Relaxed surfaces of BiUO4 (R-3m)

Miller indices refer to the conventional cell with roughly a = 3.9 Å, c = 18.6 Å. A slab's termination, or an adsorbate's site, needn't be the most stable one. Unless it was free, the lattice is the bulk crystal's, which may come from another functional.

A (11-20) slab (12 Bi, 48 O and 12 U atoms), relaxed in r2SCAN:
72
Lattice="6.6116 0 0 -2.0029 12.3176 0 0 0 25.4459" pbc="T T F"
O -0.147 2.625 7.659
O 2.451 3.534 7.659
O 2.158 8.784 7.659
O 4.755 9.692 7.659
Bi 0 0 7.775
O 4.415 0.932 7.776
O 4.501 5.227 7.776
Bi 2.304 6.159 7.775
O 0.107 7.091 7.776
O 0.194 11.386 7.776
U 4.458 3.079 7.894
U 0.151 9.238 7.894
Bi 3.306 0 9.459
O 1.02 0.939 9.463
O 1.285 5.22 9.463
Bi -1.001 6.159 9.459
O 3.324 7.097 9.463
O 3.589 11.379 9.463
U 1.152 3.079 9.597
U 3.456 9.238 9.597
O 3.318 2.437 9.776
O 5.598 3.721 9.776
O -0.99 8.596 9.776
O 1.291 9.88 9.776
O 0.031 2.47 11.687
O 2.274 3.689 11.687
O 2.335 8.629 11.687
O 4.578 9.847 11.687
O 4.402 0.938 11.825
U 4.458 3.079 11.779
O 4.514 5.221 11.825
O 0.095 7.097 11.825
U 0.151 9.238 11.779
O 0.207 11.379 11.825
Bi 0 0 11.86
Bi 2.304 6.159 11.86
Bi 3.306 0 13.585
O 1.096 0.938 13.62
O 1.208 5.221 13.62
Bi -1.001 6.159 13.585
O 3.401 7.097 13.62
O 3.512 11.379 13.62
U 1.152 3.079 13.667
U 3.456 9.238 13.667
O 3.336 2.47 13.759
O 5.58 3.689 13.759
O -0.971 8.629 13.759
O 1.272 9.847 13.759
O 0.012 2.437 15.67
O 2.293 3.721 15.67
O 2.316 8.596 15.67
O 4.597 9.88 15.67
U 4.458 3.079 15.849
U 0.151 9.238 15.849
Bi 0 0 15.986
O 4.325 0.939 15.983
O 4.59 5.22 15.983
Bi 2.304 6.159 15.986
O 0.018 7.097 15.983
O 0.283 11.379 15.983
U 1.152 3.079 17.551
U 3.456 9.238 17.551
Bi 3.306 0 17.671
O 1.109 0.932 17.67
O 1.195 5.227 17.67
Bi -1.001 6.159 17.671
O 3.413 7.091 17.67
O 3.5 11.386 17.67
O 3.159 2.625 17.787
O 5.757 3.534 17.787
O -1.148 8.784 17.787
O 1.45 9.692 17.787

A (11-23) slab (24 Bi, 96 O and 24 U atoms), relaxed in r2SCAN:
144
Lattice="13.1515 0 0 4.2589 13.5306 0 0 0 26.4314" pbc="T T F"
Bi 5.767 2.741 7.613
Bi 12.343 2.741 7.613
O 6.673 0.813 7.669
O 13.249 0.813 7.668
O 1.395 3.043 8.253
O 7.972 3.043 8.253
O 5.627 7.454 8.298
O 12.203 7.454 8.298
U 2.066 1.125 8.628
U 8.642 1.125 8.629
O 4.172 1.696 8.575
O 10.749 1.696 8.576
O 6.971 9.979 8.629
O 13.546 9.979 8.629
O 7.103 12.791 8.749
O 13.679 12.791 8.748
O 8.322 5.814 8.804
O 14.898 5.814 8.804
U 7.431 7.9 8.935
U 14.006 7.9 8.935
O 5.738 3.969 9.419
O 12.314 3.97 9.42
O 2.887 8.228 9.371
O 9.462 8.228 9.372
Bi 9.639 12.945 9.398
Bi 16.215 12.945 9.398
Bi 4.125 6.437 9.627
Bi 10.701 6.437 9.627
O 4.36 10.933 9.825
O 10.936 10.933 9.825
O 5.08 13.521 10.149
O 11.656 13.521 10.149
U 7.612 4.435 10.283
U 14.187 4.435 10.283
U 6.391 11.155 10.259
U 12.967 11.155 10.259
O 2.08 2.158 10.607
O 8.656 2.158 10.607
O 6.64 6.422 10.63
O 13.216 6.423 10.63
O 7.238 8.952 10.888
O 13.814 8.953 10.889
O 8.404 11.527 10.888
O 14.979 11.527 10.887
O 2.893 4.819 11.091
O 9.469 4.819 11.092
O 5.143 0.566 11.268
O 11.719 0.566 11.268
Bi 3.204 9.63 11.312
Bi 9.779 9.63 11.312
Bi 4.261 2.728 11.437
Bi 10.837 2.728 11.437
O 4.402 7.399 11.623
O 10.978 7.399 11.624
O 6.571 2.976 11.944
O 13.146 2.976 11.944
U 0.945 1.018 12.147
U 7.521 1.019 12.147
O 5.36 9.998 12.15
O 11.936 9.998 12.15
O 6.221 12.509 12.275
O 12.797 12.509 12.276
U 6.42 7.657 12.475
U 12.996 7.657 12.475
O 7.438 5.356 12.853
O 14.013 5.356 12.853
O 3.013 1.505 13.006
O 9.589 1.505 13.006
Bi 8.519 12.86 13.04
Bi 15.094 12.861 13.04
O 8.44 7.913 13.093
O 15.016 7.913 13.094
O 9.754 10.92 13.338
O 16.33 10.919 13.338
O 4.346 3.798 13.426
O 10.922 3.798 13.426
Bi 3.1 5.972 13.392
Bi 9.675 5.972 13.392
O 10.756 13.477 13.578
O 17.332 13.477 13.579
U 5.198 11.175 13.957
U 11.774 11.175 13.957
O 5.397 6.324 14.156
O 11.973 6.324 14.156
U 6.414 4.284 14.284
U 12.99 4.284 14.284
O 6.258 8.834 14.281
O 12.834 8.834 14.281
O 0.789 2.326 14.487
O 7.364 2.326 14.487
O 7.216 11.433 14.808
O 13.792 11.433 14.808
Bi 3.098 2.574 14.995
Bi 9.674 2.574 14.995
Bi 8.415 9.203 15.119
Bi 14.99 9.203 15.12
O 2.216 4.736 15.163
O 8.792 4.736 15.163
O 4.466 0.483 15.34
O 11.042 0.483 15.34
O 3.215 7.305 15.544
O 9.79 7.306 15.544
O 4.38 9.88 15.543
O 10.956 9.88 15.543
O 5.279 3.144 15.824
O 11.855 3.144 15.824
O 4.978 12.41 15.801
O 11.554 12.41 15.801
U 6.324 0.867 16.148
U 12.899 0.867 16.148
U 5.227 7.678 16.172
U 11.803 7.678 16.172
O 6.538 5.312 16.282
O 13.114 5.312 16.283
O 7.258 7.9 16.606
O 13.834 7.9 16.606
Bi 7.493 12.396 16.804
Bi 14.069 12.396 16.805
O 1.622 1.332 17.012
O 8.197 1.333 17.012
Bi 1.979 5.887 17.034
Bi 8.555 5.888 17.033
O 8.732 10.605 17.06
O 15.307 10.605 17.06
U 4.188 10.932 17.496
U 10.763 10.933 17.496
O 9.872 13.019 17.627
O 16.448 13.019 17.627
O 4.515 6.041 17.683
O 11.091 6.041 17.683
U 5.293 4.177 17.803
U 11.869 4.177 17.803
O 4.648 8.853 17.802
O 11.223 8.853 17.802
O 3.186 3.606 17.856
O 9.763 3.606 17.857
O 5.991 11.379 18.134
O 12.567 11.379 18.134
O 5.963 2.259 18.178
O 12.54 2.259 18.178
Bi 1.592 2.561 18.818
Bi 8.168 2.561 18.818
O 7.262 4.489 18.763
O 13.838 4.489 18.764
